Relaxed crystal structures

CsBiO2 (C2/c), relaxed in r2SCAN:
{"group": "C2/c", "cell": {"a": 8.307, "b": 9.408, "c": 7.149, "beta": 135.29}, "sites": [["Cs", "4e", 0, 0.1084, 0.25], ["Bi", "4e", 0, 0.6631, 0.25], ["O", "8f", 0.2175, 0.1971, 0.7922]]}

TlBiO2 (C2/c), relaxed in r2SCAN:
{"group": "C2/c", "cell": {"a": 7.594, "b": 10.737, "c": 5.848, "beta": 132.63}, "sites": [["Tl", "4e", 0, 0.1161, 0.25], ["Bi", "4e", 0, 0.6573, 0.25], ["O", "8f", 0.2456, 0.2348, 0.7692]]}

TlBiO2 (P31), relaxed in r2SCAN:
{"group": "P3_1", "cell": {"a": 6.321, "c": 8.756}, "sites": [["Bi", "3a", 0.0648, 0.8373, 0.3333], ["Tl", "3a", 0.4077, 0.4541, 0.263], ["O", "3a", 0.0158, 0.9477, 0.832], ["O", "3a", 0.8969, 0.3144, 0.708]]}

TlBO2 (P-6m2), relaxed in r2SCAN:
{"group": "P-6m2", "cell": {"a": 8.012, "c": 3.427}, "sites": [["Tl", "3j", 0.166, 0.834, 0], ["B", "3k", 0.7689, 0.2311, 0.5], ["O", "3k", 0.5673, 0.4327, 0.5], ["O", "3k", 0.8649, 0.1351, 0.5]]}

TlBO2 (R3), relaxed in r2SCAN:
{"group": "R3", "cell": {"a": 13.97, "c": 3.607}, "sites": [["Tl", "9b", 0.4999, -0.0129, 0.08], ["B", "9b", 0.0981, -0.0064, -0.0977], ["O", "9b", 0.1901, -0.0129, -0.1149], ["O", "9b", 0.9047, 0.0062, -0.0904]]}

InBO2 (R3), relaxed in r2SCAN:
{"group": "R3", "cell": {"a": 14.026, "c": 3.217}, "sites": [["In", "9b", 0.5071, -0.0046, 0.08], ["B", "9b", 0.0995, -0.0022, -0.231], ["O", "9b", 0.1937, -0.0038, -0.2665], ["O", "9b", 0.9032, 0.0021, -0.2159]]}

TlBO2 (R32), relaxed in r2SCAN:
{"group": "R32", "cell": {"a": 14.403, "c": 3.566}, "sites": [["Tl", "9e", 0.5138, 0, 0.5], ["B", "9d", 0.0985, 0, 0], ["O", "9d", 0.1911, 0, 0], ["O", "9d", 0.9044, 0, 0]]}
